Relaxed surfaces of CaReO4 (P21/c)

Miller indices refer to the conventional cell with roughly a = 5.0 Å, b = 5.2 Å, c = 12.6 Å, beta = 90.5°. A slab's termination, or an adsorbate's site, needn't be the most stable one. Unless it was free, the lattice is the bulk crystal's, which may come from another functional.

A (110) slab (12 Ca, 48 O and 12 Re atoms), relaxed in r2SCAN with the first 26 atoms held:
72
Lattice="7.2462 0 0 0.0726 12.2761 0 0 0 26.399" pbc="T T F"
O 6.689 1.951 11.12
O 1.847 10.232 11.669
O 1.837 0.588 11.941
O 2.225 4.092 12.049
O 1.965 6.726 12.026
Re 0.007 0.73 12.293
Ca 3.57 2.071 12.294
O 4.614 6.762 12.323
Ca 7.059 3.962 12.452
Re 3.449 5.302 12.52
O 4.76 4.026 12.736
O 4.877 10.164 12.81
O 5.246 0.62 12.936
O 7.218 11.54 13.463
O 0.34 1.996 13.589
O 0.458 8.134 13.663
Re 1.769 6.858 13.879
Ca 5.404 8.198 13.947
O 0.603 5.398 14.076
Ca 1.647 10.089 14.105
Re 5.211 11.43 14.106
O 2.993 8.068 14.35
O 3.252 5.434 14.373
O 3.381 11.572 14.458
O 3.37 1.928 14.73
O 5.774 10.209 15.279
O 2.704 1.856 7.514
O 5.029 0.67 8.28
O 5.622 4.044 8.266
O 0.583 6.593 8.372
O 5.124 6.561 8.414
Re 3.381 0.953 8.842
Ca 6.863 2.088 8.83
Ca 3.145 4.181 8.753
Re 6.733 5.349 8.917
O 0.854 4.03 9.001
O 0.929 10.196 9.224
O 1.379 0.681 9.329
O 3.343 11.594 9.731
O 3.683 2.267 10.007
O 3.751 8.155 10.03
Re 5.067 6.876 10.241
Ca 1.434 8.221 10.262
O 3.894 5.387 10.472
Re 1.248 11.441 10.478
O 6.303 8.117 10.644
Ca 4.903 10.097 10.594
O 6.565 5.45 10.757
O 6.668 11.602 10.821
O 5.795 0.558 15.578
O 5.898 6.71 15.642
Ca 0.314 2.063 15.805
O 6.161 4.043 15.755
Re 3.969 0.719 15.921
O 1.323 6.772 15.927
Ca 3.784 3.939 16.137
Re 0.15 5.284 16.158
O 1.466 4.005 16.369
O 1.534 9.893 16.392
O 1.875 0.566 16.668
O 3.838 11.479 17.07
O 4.289 1.964 17.175
O 4.363 8.13 17.398
Re 5.731 6.811 17.482
Ca 2.072 7.979 17.646
Ca 5.6 10.072 17.569
Re 1.837 11.207 17.557
O 0.094 5.599 17.985
O 4.635 5.567 18.027
O 6.842 8.116 18.133
O 0.188 11.489 18.119
O 2.514 10.304 18.885
